Relaxed structures: bilayer ZrCl2

The layers stand free in vacuum.

One layer alone (2 Cl and 1 Zr atoms), relaxed in r2SCAN+rVV10:
3
Lattice="3.3882 0 0 -1.6941 2.9342 0 0 0 25.92" pbc="T T F"
Cl 0 0 14.484
Zr 1.694 0.978 16.2
Cl 0 0 17.915
